Relaxed structures from a DFT study of the etch step (*O)SiF3 + Cl2(g) → *OCl + SiClF3(g) (Cl2 breaking the last Si-O back bond; once the site has reacted with 1 HF) on α-quartz SiO2(0001) with 9.7 geminal silanols per nm²

They can include metastable forms, forms that only their symmetry keeps from distorting, and reference structures, such as a clean host or a free molecule. Many lattices were held, and may come from another functional. Learned potentials proposed many of the starting structures, and made any amorphous part.

A slab (2 Cl, 3 F, 27 H, 82 O and 35 Si atoms), relaxed in r2SCAN+rVV10 with the first 56 atoms held:
149
Lattice="12.8783 0 0 -6.4392 11.153 0 0 0 25" pbc="T T F"
O 4.898 0.035 6
H 0.004 0.703 6.009
O 0.299 1.628 6
H 8.283 2.296 6.009
O 8.578 3.221 6
H 3.683 3.89 6.009
O 3.978 4.815 6
H -0.916 5.483 6.009
O -0.621 6.408 6
H 7.363 7.076 6.009
O 7.658 8.001 6
H 2.764 8.669 6.009
O 3.058 9.595 6
H -1.836 10.263 6.009
H 6.634 0.006 6.192
H 2.035 1.599 6.192
H 10.314 3.192 6.192
H 5.714 4.786 6.192
H 1.115 6.379 6.192
H -3.484 7.972 6.192
H 4.794 9.565 6.192
O 7.541 0.274 6.441
O 2.942 1.867 6.441
O -1.658 3.46 6.441
O 6.621 5.053 6.441
O 2.022 6.647 6.441
O -2.578 8.24 6.441
O 5.701 9.833 6.441
Si 4.106 0.968 7.098
Si -0.493 2.562 7.098
Si 7.786 4.155 7.098
Si 3.187 5.748 7.098
Si -1.413 7.341 7.098
Si 6.866 8.935 7.098
Si 2.267 10.528 7.098
O 9.677 0.513 7.697
O 5.077 2.107 7.697
O 0.478 3.7 7.697
O 8.757 5.293 7.697
O 4.157 6.887 7.697
O -0.442 8.48 7.697
O -5.042 10.073 7.697
O -0.869 1.538 8.291
O 7.41 3.131 8.291
O 2.81 4.724 8.291
O -1.789 6.317 8.291
O 6.49 7.911 8.291
O 1.891 9.504 8.291
O -2.709 11.097 8.291
Si 10.744 0.739 8.89
Si 6.144 2.333 8.89
Si 1.545 3.926 8.89
Si -3.054 5.519 8.89
Si 5.225 7.113 8.89
Si 0.625 8.706 8.89
Si -3.974 10.299 8.89
O 6.629 0.912 9.482
O 2.051 2.523 9.514
O 10.295 4.105 9.5
O 5.708 5.695 9.48
O 1.086 7.289 9.504
O -3.482 8.888 9.483
O 4.8 10.469 9.462
O 10.048 1.568 10.086
O 5.48 3.163 10.103
O 0.857 4.764 10.092
O 9.141 6.385 10.095
O 4.504 7.933 10.075
O -0.066 9.537 10.09
O -4.655 11.137 10.089
Si 1.741 1.471 10.704
Si 9.994 3.059 10.697
Si 5.435 4.663 10.692
Si 0.832 6.251 10.717
Si -3.735 7.881 10.721
Si 4.446 9.434 10.651
Si -0.126 11.032 10.683
O 2.966 9.7 11.234
O 4.837 0.102 11.299
O 0.259 1.694 11.307
O 8.531 3.275 11.341
O 3.973 4.847 11.35
O -0.589 6.453 11.454
O 7.744 8.218 11.463
O -1.765 3.269 11.844
O 6.567 4.926 11.816
O 1.989 6.48 11.825
O -2.561 8.101 11.805
O 5.519 9.615 11.833
O 7.397 0.093 11.866
O 2.828 1.65 11.899
Si 2.316 10.58 12.423
Si 4.15 0.945 12.49
Si -0.448 2.584 12.456
Si 7.856 4.216 12.475
Si 3.276 5.77 12.479
Si 6.865 9.061 12.525
Si -1.327 7.389 12.551
O 9.793 0.555 12.92
O 0.612 3.684 12.968
O 8.954 5.275 12.992
O 4.34 6.848 13.009
O -5.199 10.388 13.044
O 5.195 2.031 13.061
O -0.294 8.494 13.126
H -5.809 11.048 13.413
O -0.821 1.631 13.716
O 2.003 9.648 13.705
O -2.632 11.114 13.732
O 7.383 3.354 13.754
O 2.821 4.883 13.757
O -1.833 6.567 13.841
O 6.476 8.148 13.792
Si 10.746 0.799 14.217
Si 1.541 4.031 14.246
Si 6.179 2.425 14.291
Si -2.99 5.527 14.306
Si 5.269 7.205 14.294
Si 0.777 8.789 14.306
F -3.71 8.798 14.473
O -2.071 4.267 14.788
Si -3.457 10.306 14.818
O 2.244 2.734 14.939
O 4.965 10.64 14.855
O 6.99 1.219 14.995
O 6.042 5.949 14.96
O 1.481 7.488 14.96
H 10.389 3.442 15.114
H 1.039 6.633 15.15
H 4.54 9.798 15.107
H 6.675 0.312 15.198
H -0.332 4.736 15.205
H 5.629 5.095 15.192
H 8.941 1.602 15.265
O 9.907 1.739 15.26
H 4.318 3.143 15.309
O 5.275 3.31 15.336
O 0.633 4.913 15.276
H 3.377 7.805 15.317
O 4.325 8.034 15.341
H 8.022 6.158 15.357
O 0.104 9.769 15.427
H 1.722 2.158 15.511
O 8.97 6.038 15.524
F -4.672 11.067 15.473
H -0.769 9.587 15.8
F -2.469 10.176 16.072
Cl 3.444 1.993 17.961
Cl 1.46 1.922 18.105

A slab (2 Cl, 3 F, 27 H, 82 O and 35 Si atoms), relaxed in r2SCAN+rVV10 with the first 56 atoms held:
149
Lattice="12.8783 0 0 -6.4392 11.153 0 0 0 25" pbc="T T F"
O 4.898 0.035 6
H 0.004 0.703 6.009
O 0.299 1.628 6
H 8.283 2.296 6.009
O 8.578 3.221 6
H 3.683 3.89 6.009
O 3.978 4.815 6
H -0.916 5.483 6.009
O -0.621 6.408 6
H 7.363 7.076 6.009
O 7.658 8.001 6
H 2.764 8.669 6.009
O 3.058 9.595 6
H -1.836 10.263 6.009
H 6.634 0.006 6.192
H 2.035 1.599 6.192
H 10.314 3.192 6.192
H 5.714 4.786 6.192
H 1.115 6.379 6.192
H -3.484 7.972 6.192
H 4.794 9.565 6.192
O 7.541 0.274 6.441
O 2.942 1.867 6.441
O -1.658 3.46 6.441
O 6.621 5.053 6.441
O 2.022 6.647 6.441
O -2.578 8.24 6.441
O 5.701 9.833 6.441
Si 4.106 0.968 7.098
Si -0.493 2.562 7.098
Si 7.786 4.155 7.098
Si 3.187 5.748 7.098
Si -1.413 7.341 7.098
Si 6.866 8.935 7.098
Si 2.267 10.528 7.098
O 9.677 0.513 7.697
O 5.077 2.107 7.697
O 0.478 3.7 7.697
O 8.757 5.293 7.697
O 4.157 6.887 7.697
O -0.442 8.48 7.697
O -5.042 10.073 7.697
O -0.869 1.538 8.291
O 7.41 3.131 8.291
O 2.81 4.724 8.291
O -1.789 6.317 8.291
O 6.49 7.911 8.291
O 1.891 9.504 8.291
O -2.709 11.097 8.291
Si 10.744 0.739 8.89
Si 6.144 2.333 8.89
Si 1.545 3.926 8.89
Si -3.054 5.519 8.89
Si 5.225 7.113 8.89
Si 0.625 8.706 8.89
Si -3.974 10.299 8.89
O 6.68 0.915 9.441
O 2.045 2.53 9.546
O 10.291 4.103 9.496
O 5.691 5.688 9.483
O 1.084 7.291 9.506
O -3.477 8.885 9.466
O 4.789 10.469 9.47
O 10.047 1.57 10.086
O 5.474 3.15 10.11
O 0.847 4.769 10.082
O 9.141 6.381 10.094
O 4.497 7.935 10.07
O -0.053 9.545 10.091
O -4.658 11.137 10.089
Si -0.086 11.052 10.649
Si 1.728 1.461 10.728
Si 9.991 3.06 10.695
Si 5.415 4.655 10.693
Si 0.82 6.25 10.715
Si -3.746 7.884 10.707
Si 4.448 9.432 10.663
O 4.864 0.181 11.202
O 0.249 1.695 11.329
O 8.526 3.271 11.341
O 2.969 9.697 11.263
O 3.955 4.832 11.36
O -0.609 6.449 11.44
O 7.718 8.21 11.414
O 7.415 0.128 11.847
O -1.771 3.28 11.842
O 6.546 4.91 11.819
O 1.976 6.474 11.826
O -2.574 8.115 11.792
O 5.523 9.607 11.837
O 2.812 1.612 11.938
Si 4.18 0.933 12.444
Si 2.324 10.611 12.431
Si -0.455 2.6 12.468
Si 7.835 4.202 12.472
Si 3.263 5.768 12.484
Si -1.332 7.41 12.527
Si 6.884 9.061 12.514
O 9.821 0.571 12.922
O 0.602 3.716 12.959
O 8.915 5.278 12.99
O 4.339 6.838 13.005
O -5.125 10.318 13.045
O 5.134 2.041 13.113
O -0.256 8.481 13.078
O -2.404 10.826 13.525
O 1.967 9.73 13.738
O -0.848 1.727 13.774
O 7.363 3.34 13.752
O 2.798 4.907 13.779
O -1.864 6.609 13.825
O 6.492 8.128 13.771
H -5.491 10.71 13.847
Si 10.747 0.841 14.235
Si 6.151 2.435 14.316
Si 1.481 4.108 14.256
Si -3.047 5.605 14.291
Si 5.27 7.219 14.283
Si 0.756 8.822 14.294
O -2.178 4.358 14.874
O 4.987 10.698 14.892
O 6.947 1.216 15.015
O 6.034 5.969 14.979
O 1.49 7.545 14.963
Cl 3.552 0.058 15.087
O 2.123 2.849 15.065
H 10.293 3.506 15.139
H 1.037 6.688 15.136
H 4.569 9.843 15.113
H 6.587 0.329 15.229
H -0.408 4.861 15.172
O 0.555 5.049 15.216
H 5.621 5.113 15.209
H 8.907 1.588 15.274
O 9.866 1.765 15.262
H 7.916 6.209 15.278
H 3.375 7.856 15.285
O 4.327 8.073 15.311
H 4.325 3.17 15.374
O 5.277 3.356 15.355
O 8.88 6.268 15.424
O -0.008 9.753 15.404
H 1.53 2.21 15.47
H -0.831 9.414 15.779
F -4.876 8.746 16.246
F -2.314 8.247 16.38
Si -3.66 8.45 17.181
F -3.928 7.226 18.11
Cl -3.38 10.077 18.341

A slab (2 Cl, 3 F, 27 H, 82 O and 35 Si atoms), relaxed in r2SCAN+rVV10 with the first 56 atoms held:
149
Lattice="12.8783 0 0 -6.4392 11.153 0 0 0 25" pbc="T T F"
O 4.898 0.035 6
H 0.004 0.703 6.009
O 0.299 1.628 6
H 8.283 2.296 6.009
O 8.578 3.221 6
H 3.683 3.89 6.009
O 3.978 4.815 6
H -0.916 5.483 6.009
O -0.621 6.408 6
H 7.363 7.076 6.009
O 7.658 8.001 6
H 2.764 8.669 6.009
O 3.058 9.595 6
H -1.836 10.263 6.009
H 6.634 0.006 6.192
H 2.035 1.599 6.192
H 10.314 3.192 6.192
H 5.714 4.786 6.192
H 1.115 6.379 6.192
H -3.484 7.972 6.192
H 4.794 9.565 6.192
O 7.541 0.274 6.441
O 2.942 1.867 6.441
O -1.658 3.46 6.441
O 6.621 5.053 6.441
O 2.022 6.647 6.441
O -2.578 8.24 6.441
O 5.701 9.833 6.441
Si 4.106 0.968 7.098
Si -0.493 2.562 7.098
Si 7.786 4.155 7.098
Si 3.187 5.748 7.098
Si -1.413 7.341 7.098
Si 6.866 8.935 7.098
Si 2.267 10.528 7.098
O 9.677 0.513 7.697
O 5.077 2.107 7.697
O 0.478 3.7 7.697
O 8.757 5.293 7.697
O 4.157 6.887 7.697
O -0.442 8.48 7.697
O -5.042 10.073 7.697
O -0.869 1.538 8.291
O 7.41 3.131 8.291
O 2.81 4.724 8.291
O -1.789 6.317 8.291
O 6.49 7.911 8.291
O 1.891 9.504 8.291
O -2.709 11.097 8.291
Si 10.744 0.739 8.89
Si 6.144 2.333 8.89
Si 1.545 3.926 8.89
Si -3.054 5.519 8.89
Si 5.225 7.113 8.89
Si 0.625 8.706 8.89
Si -3.974 10.299 8.89
O 6.628 0.911 9.478
O 2.051 2.522 9.51
O 10.303 4.107 9.496
O 5.705 5.694 9.48
O 1.087 7.288 9.502
O -3.486 8.886 9.48
O 4.795 10.467 9.459
O 10.051 1.569 10.086
O 5.479 3.162 10.104
O 0.857 4.763 10.091
O 9.138 6.383 10.094
O 4.507 7.933 10.077
O -0.067 9.536 10.089
O -4.654 11.137 10.09
Si 1.743 1.472 10.702
Si 10.001 3.061 10.694
Si 5.434 4.662 10.694
Si 0.832 6.25 10.716
Si -3.736 7.88 10.72
Si 4.448 9.435 10.652
Si -0.128 11.031 10.68
O 2.97 9.697 11.243
O 4.834 0.098 11.293
O 0.262 1.693 11.308
O 8.535 3.282 11.327
O 3.973 4.842 11.354
O -0.589 6.451 11.451
O 7.745 8.217 11.466
O -1.759 3.268 11.843
O 6.568 4.925 11.815
O 1.989 6.475 11.823
O -2.558 8.101 11.799
O 5.531 9.629 11.825
O 7.395 0.093 11.862
O 2.831 1.654 11.894
Si 2.312 10.583 12.425
Si 4.148 0.938 12.487
Si -0.446 2.58 12.461
Si 7.861 4.215 12.468
Si 3.274 5.764 12.483
Si -1.327 7.388 12.548
Si 6.863 9.057 12.526
O 9.784 0.563 12.919
O 0.615 3.671 12.985
O 8.956 5.276 12.987
O 4.338 6.844 13.01
O 5.199 2.01 13.067
O -0.294 8.495 13.12
O -5.196 10.383 13.065
H -5.814 11.056 13.399
O -0.821 1.616 13.713
O 7.397 3.339 13.738
O 1.993 9.659 13.712
O -2.656 11.1 13.717
O 2.817 4.882 13.763
O -1.832 6.568 13.839
O 6.464 8.151 13.791
Si 10.74 0.794 14.217
Si 6.185 2.428 14.287
Si 1.544 4.027 14.262
Si -2.988 5.525 14.303
Si 5.264 7.201 14.298
Si 0.769 8.793 14.306
F -3.754 8.768 14.429
O -2.069 4.264 14.78
Si -3.522 10.283 14.767
O 4.952 10.626 14.84
O 6.983 1.226 15.014
O 2.261 2.743 14.966
O 6.046 5.954 14.963
O 1.481 7.491 14.952
H 10.391 3.443 15.114
H 4.525 9.789 15.105
H 6.659 0.323 15.22
H -0.33 4.735 15.218
H 5.643 5.089 15.18
H 1.039 6.638 15.151
H 8.944 1.601 15.279
O 9.911 1.736 15.265
H 4.342 3.164 15.328
O 5.293 3.357 15.299
O 0.635 4.915 15.286
H 3.367 7.799 15.315
O 4.315 8.028 15.343
H 8.024 6.156 15.361
O 0.079 9.761 15.428
H 1.753 2.11 15.484
O 8.973 6.033 15.523
F -4.709 11.061 15.461
H -0.804 9.569 15.774
F -2.534 10.123 16.031
Cl 3.878 1.349 17.608
Cl 3.722 3.21 18.294

A slab (2 Cl, 3 F, 27 H, 82 O and 35 Si atoms), relaxed in r2SCAN+rVV10 with the first 56 atoms held:
149
Lattice="12.8783 0 0 -6.4392 11.153 0 0 0 25" pbc="T T F"
O 4.898 0.035 6
H 0.004 0.703 6.009
O 0.299 1.628 6
H 8.283 2.296 6.009
O 8.578 3.221 6
H 3.683 3.89 6.009
O 3.978 4.815 6
H -0.916 5.483 6.009
O -0.621 6.408 6
H 7.363 7.076 6.009
O 7.658 8.001 6
H 2.764 8.669 6.009
O 3.058 9.595 6
H -1.836 10.263 6.009
H 6.634 0.006 6.192
H 2.035 1.599 6.192
H 10.314 3.192 6.192
H 5.714 4.786 6.192
H 1.115 6.379 6.192
H -3.484 7.972 6.192
H 4.794 9.565 6.192
O 7.541 0.274 6.441
O 2.942 1.867 6.441
O -1.658 3.46 6.441
O 6.621 5.053 6.441
O 2.022 6.647 6.441
O -2.578 8.24 6.441
O 5.701 9.833 6.441
Si 4.106 0.968 7.098
Si -0.493 2.562 7.098
Si 7.786 4.155 7.098
Si 3.187 5.748 7.098
Si -1.413 7.341 7.098
Si 6.866 8.935 7.098
Si 2.267 10.528 7.098
O 9.677 0.513 7.697
O 5.077 2.107 7.697
O 0.478 3.7 7.697
O 8.757 5.293 7.697
O 4.157 6.887 7.697
O -0.442 8.48 7.697
O -5.042 10.073 7.697
O -0.869 1.538 8.291
O 7.41 3.131 8.291
O 2.81 4.724 8.291
O -1.789 6.317 8.291
O 6.49 7.911 8.291
O 1.891 9.504 8.291
O -2.709 11.097 8.291
Si 10.744 0.739 8.89
Si 6.144 2.333 8.89
Si 1.545 3.926 8.89
Si -3.054 5.519 8.89
Si 5.225 7.113 8.89
Si 0.625 8.706 8.89
Si -3.974 10.299 8.89
O 6.629 0.911 9.479
O 2.054 2.525 9.517
O 10.296 4.106 9.501
O 5.707 5.693 9.476
O 1.086 7.288 9.5
O -3.483 8.887 9.481
O 4.8 10.467 9.457
O 10.05 1.568 10.087
O 5.48 3.162 10.104
O 0.854 4.764 10.09
O 9.139 6.386 10.094
O 4.503 7.931 10.074
O -0.066 9.535 10.09
O -4.655 11.138 10.087
Si 4.445 9.434 10.646
Si 1.742 1.47 10.705
Si 9.997 3.059 10.698
Si 5.436 4.663 10.69
Si 0.831 6.252 10.714
Si -3.737 7.883 10.721
Si -0.128 11.031 10.68
O 2.962 9.704 11.221
O 4.833 0.097 11.29
O 0.259 1.694 11.303
O 8.533 3.273 11.342
O 3.975 4.846 11.35
O -0.587 6.458 11.455
O 7.744 8.226 11.464
O -1.76 3.269 11.845
O 6.571 4.93 11.809
O 1.989 6.477 11.82
O -2.559 8.102 11.803
O 5.514 9.618 11.829
O 7.391 0.092 11.866
O 2.827 1.643 11.903
Si 2.314 10.58 12.415
Si 4.148 0.929 12.489
Si -0.447 2.578 12.459
Si 7.856 4.217 12.473
Si 3.275 5.77 12.477
Si 6.86 9.066 12.525
Si -1.328 7.392 12.553
O 9.787 0.556 12.913
O 0.619 3.666 12.981
O 8.955 5.272 12.993
O 4.336 6.851 13.004
O -5.213 10.398 13.05
O 5.196 2.011 13.063
O -0.302 8.5 13.136
H -5.828 11.055 13.416
O -0.822 1.616 13.712
O 7.371 3.358 13.749
O 2.009 9.64 13.692
O -2.63 11.087 13.724
O 2.822 4.884 13.756
O -1.832 6.565 13.84
O 6.467 8.15 13.789
Si 10.739 0.792 14.212
Si 6.181 2.414 14.288
Si 1.55 4.026 14.254
Si -2.986 5.522 14.307
Si 5.264 7.205 14.291
Si 0.783 8.79 14.306
F -3.757 8.768 14.412
O -2.065 4.261 14.784
Si -3.456 10.259 14.796
O 4.951 10.629 14.844
O 6.041 5.947 14.949
O 1.488 7.481 14.945
O 7.008 1.224 14.997
O 2.286 2.748 14.953
H 10.394 3.437 15.111
H 1.041 6.632 15.15
H 4.524 9.79 15.104
H 6.694 0.321 15.224
H 4.294 3.158 15.23
H -0.326 4.725 15.213
H 5.624 5.102 15.198
H 8.94 1.603 15.265
O 9.907 1.738 15.254
O 5.254 3.285 15.334
O 0.639 4.903 15.284
H 3.37 7.795 15.318
O 4.318 8.025 15.343
H 8.03 6.16 15.362
O 0.131 9.772 15.436
H 1.791 2.107 15.474
O 8.977 6.026 15.529
F -4.634 11.051 15.486
H -0.739 9.588 15.817
F -2.461 10.043 16.028
Cl 4.5 1.689 17.552
Cl 3.645 0.453 18.866

A slab (2 Cl, 3 F, 27 H, 82 O and 35 Si atoms), relaxed in r2SCAN+rVV10 with the first 56 atoms held:
149
Lattice="12.8783 0 0 -6.4392 11.153 0 0 0 25" pbc="T T F"
O 4.898 0.035 6
H 0.004 0.703 6.009
O 0.299 1.628 6
H 8.283 2.296 6.009
O 8.578 3.221 6
H 3.683 3.89 6.009
O 3.978 4.815 6
H -0.916 5.483 6.009
O -0.621 6.408 6
H 7.363 7.076 6.009
O 7.658 8.001 6
H 2.764 8.669 6.009
O 3.058 9.595 6
H -1.836 10.263 6.009
H 6.634 0.006 6.192
H 2.035 1.599 6.192
H 10.314 3.192 6.192
H 5.714 4.786 6.192
H 1.115 6.379 6.192
H -3.484 7.972 6.192
H 4.794 9.565 6.192
O 7.541 0.274 6.441
O 2.942 1.867 6.441
O -1.658 3.46 6.441
O 6.621 5.053 6.441
O 2.022 6.647 6.441
O -2.578 8.24 6.441
O 5.701 9.833 6.441
Si 4.106 0.968 7.098
Si -0.493 2.562 7.098
Si 7.786 4.155 7.098
Si 3.187 5.748 7.098
Si -1.413 7.341 7.098
Si 6.866 8.935 7.098
Si 2.267 10.528 7.098
O 9.677 0.513 7.697
O 5.077 2.107 7.697
O 0.478 3.7 7.697
O 8.757 5.293 7.697
O 4.157 6.887 7.697
O -0.442 8.48 7.697
O -5.042 10.073 7.697
O -0.869 1.538 8.291
O 7.41 3.131 8.291
O 2.81 4.724 8.291
O -1.789 6.317 8.291
O 6.49 7.911 8.291
O 1.891 9.504 8.291
O -2.709 11.097 8.291
Si 10.744 0.739 8.89
Si 6.144 2.333 8.89
Si 1.545 3.926 8.89
Si -3.054 5.519 8.89
Si 5.225 7.113 8.89
Si 0.625 8.706 8.89
Si -3.974 10.299 8.89
O 6.624 0.911 9.482
O 2.055 2.519 9.5
O 10.305 4.108 9.499
O 5.71 5.695 9.479
O 1.079 7.284 9.497
O -3.494 8.882 9.477
O 4.8 10.47 9.463
O 10.052 1.568 10.086
O 5.477 3.161 10.104
O 0.854 4.755 10.091
O 9.134 6.381 10.095
O 4.521 7.937 10.083
O -0.066 9.538 10.09
O -4.647 11.135 10.096
Si 1.748 1.477 10.698
Si 10.006 3.06 10.696
Si 5.429 4.662 10.69
Si 0.819 6.244 10.708
Si -3.732 7.878 10.719
Si 4.466 9.439 10.66
Si -0.128 11.032 10.685
O 4.844 0.105 11.317
O 0.268 1.695 11.301
O 8.536 3.278 11.322
O 3.963 4.852 11.336
O 2.991 9.696 11.258
O -0.606 6.43 11.436
O 7.759 8.218 11.487
O -1.754 3.263 11.846
O 6.557 4.913 11.821
O 1.969 6.477 11.817
O -2.542 8.101 11.781
O 5.562 9.646 11.825
O 7.401 0.092 11.861
O 2.837 1.663 11.887
Si 2.316 10.582 12.431
Si 4.123 0.919 12.511
Si -0.439 2.573 12.465
Si 7.847 4.192 12.468
Si 3.26 5.772 12.465
Si -1.329 7.368 12.54
Si 6.863 9.035 12.548
O 9.773 0.57 12.93
O 0.617 3.663 12.994
O 8.933 5.249 13.01
O 4.313 6.874 12.972
O 5.16 1.983 13.145
O -0.285 8.463 13.109
O -5.191 10.354 13.149
H -5.804 11.04 13.475
O -0.817 1.59 13.696
O 7.373 3.29 13.718
O 1.988 9.656 13.714
O -2.728 11.062 13.701
O 2.831 4.897 13.754
O -1.843 6.544 13.823
O 6.437 8.127 13.8
Si 10.751 0.779 14.216
F -3.804 8.64 14.235
Si 6.205 2.36 14.32
Si 1.566 4.018 14.258
Si -2.985 5.497 14.307
Si 5.216 7.191 14.283
Si 0.763 8.785 14.302
Si -3.654 10.16 14.645
O -2.061 4.242 14.783
O 4.952 10.59 14.807
O 5.975 5.911 14.923
O 2.149 2.677 14.953
O 1.481 7.502 14.972
O 7.02 1.177 15.054
H 10.409 3.419 15.125
H 5.536 5.066 15.124
H 1.058 6.627 15.139
H 4.507 9.773 15.101
H 6.707 0.257 15.231
H 3.069 2.728 15.246
H -0.285 4.747 15.241
H 8.97 1.565 15.3
O 9.934 1.709 15.286
O 0.672 4.955 15.259
H 3.322 7.784 15.308
O 4.276 7.999 15.343
O 5.295 3.228 15.393
H 8.053 6.185 15.358
O 0.038 9.757 15.399
O 8.983 5.989 15.543
F -4.766 10.845 15.524
H -0.891 9.605 15.639
F -2.595 9.886 15.867
H 5.514 3.11 16.329
Cl 4.373 0.765 17.522
Cl 5.033 2.363 18.521

A slab (2 Cl, 3 F, 27 H, 82 O and 35 Si atoms), relaxed in r2SCAN+rVV10 with the first 56 atoms held:
149
Lattice="12.8783 0 0 -6.4392 11.153 0 0 0 25" pbc="T T F"
O 4.898 0.035 6
H 0.004 0.703 6.009
O 0.299 1.628 6
H 8.283 2.296 6.009
O 8.578 3.221 6
H 3.683 3.89 6.009
O 3.978 4.815 6
H -0.916 5.483 6.009
O -0.621 6.408 6
H 7.363 7.076 6.009
O 7.658 8.001 6
H 2.764 8.669 6.009
O 3.058 9.595 6
H -1.836 10.263 6.009
H 6.634 0.006 6.192
H 2.035 1.599 6.192
H 10.314 3.192 6.192
H 5.714 4.786 6.192
H 1.115 6.379 6.192
H -3.484 7.972 6.192
H 4.794 9.565 6.192
O 7.541 0.274 6.441
O 2.942 1.867 6.441
O -1.658 3.46 6.441
O 6.621 5.053 6.441
O 2.022 6.647 6.441
O -2.578 8.24 6.441
O 5.701 9.833 6.441
Si 4.106 0.968 7.098
Si -0.493 2.562 7.098
Si 7.786 4.155 7.098
Si 3.187 5.748 7.098
Si -1.413 7.341 7.098
Si 6.866 8.935 7.098
Si 2.267 10.528 7.098
O 9.677 0.513 7.697
O 5.077 2.107 7.697
O 0.478 3.7 7.697
O 8.757 5.293 7.697
O 4.157 6.887 7.697
O -0.442 8.48 7.697
O -5.042 10.073 7.697
O -0.869 1.538 8.291
O 7.41 3.131 8.291
O 2.81 4.724 8.291
O -1.789 6.317 8.291
O 6.49 7.911 8.291
O 1.891 9.504 8.291
O -2.709 11.097 8.291
Si 10.744 0.739 8.89
Si 6.144 2.333 8.89
Si 1.545 3.926 8.89
Si -3.054 5.519 8.89
Si 5.225 7.113 8.89
Si 0.625 8.706 8.89
Si -3.974 10.299 8.89
O 6.633 0.91 9.473
O 2.05 2.52 9.505
O 10.304 4.108 9.499
O 5.702 5.692 9.477
O 1.084 7.287 9.502
O -3.488 8.885 9.479
O 4.795 10.468 9.462
O 10.051 1.569 10.086
O 5.479 3.16 10.105
O 0.856 4.76 10.092
O 9.137 6.383 10.094
O 4.516 7.935 10.081
O -0.066 9.536 10.089
O -4.652 11.135 10.092
Si 1.743 1.473 10.699
Si 10.001 3.061 10.695
Si 5.432 4.661 10.692
Si 0.83 6.249 10.715
Si -3.734 7.879 10.72
Si 4.455 9.437 10.657
Si -0.125 11.033 10.676
O 4.836 0.105 11.283
O 0.262 1.688 11.307
O 8.536 3.281 11.329
O 2.979 9.693 11.253
O 3.971 4.84 11.353
O -0.592 6.446 11.452
O 7.751 8.218 11.474
O -1.757 3.264 11.845
O 6.567 4.926 11.813
O 1.986 6.473 11.823
O -2.553 8.102 11.794
O 5.545 9.64 11.825
O 7.399 0.093 11.857
O 2.831 1.659 11.89
Si 2.312 10.583 12.429
Si 4.144 0.934 12.482
Si -0.446 2.573 12.462
Si 7.857 4.215 12.468
Si 3.27 5.762 12.482
Si -1.327 7.386 12.548
Si 6.863 9.048 12.535
O 9.784 0.564 12.921
O 0.62 3.659 12.988
O 8.951 5.276 12.987
O 4.332 6.843 13.01
O 5.194 1.998 13.078
O -0.293 8.492 13.116
O -5.193 10.373 13.099
H -5.815 11.057 13.404
O -0.817 1.605 13.712
O 7.39 3.338 13.736
O 1.987 9.666 13.718
O -2.676 11.082 13.691
O 2.816 4.88 13.763
O -1.837 6.568 13.838
O 6.453 8.143 13.794
Si 10.74 0.788 14.219
Si 6.186 2.42 14.292
Si 1.542 4.029 14.265
Si -2.991 5.523 14.302
Si 5.253 7.194 14.302
Si 0.761 8.799 14.309
F -3.79 8.737 14.38
Si -3.578 10.261 14.712
O -2.069 4.26 14.772
O 4.948 10.617 14.838
O 6.996 1.22 15.009
O 2.26 2.755 14.986
O 6.036 5.946 14.964
O 1.477 7.5 14.956
H 10.393 3.44 15.112
H 4.518 9.782 15.108
H 6.667 0.322 15.226
H -0.339 4.744 15.204
H 5.635 5.082 15.19
H 1.034 6.647 15.154
H 8.949 1.598 15.283
O 9.915 1.732 15.268
H 4.344 3.145 15.342
O 5.294 3.343 15.311
O 0.625 4.927 15.272
H 3.356 7.797 15.319
O 4.306 8.021 15.347
H 8.023 6.149 15.364
O 0.057 9.763 15.425
H 1.754 2.121 15.506
O 8.971 6.019 15.526
F -4.725 11.059 15.455
H -0.845 9.59 15.732
F -2.576 10.076 15.972
Cl 3.969 1.191 17.586
Cl 3.977 2.97 18.478
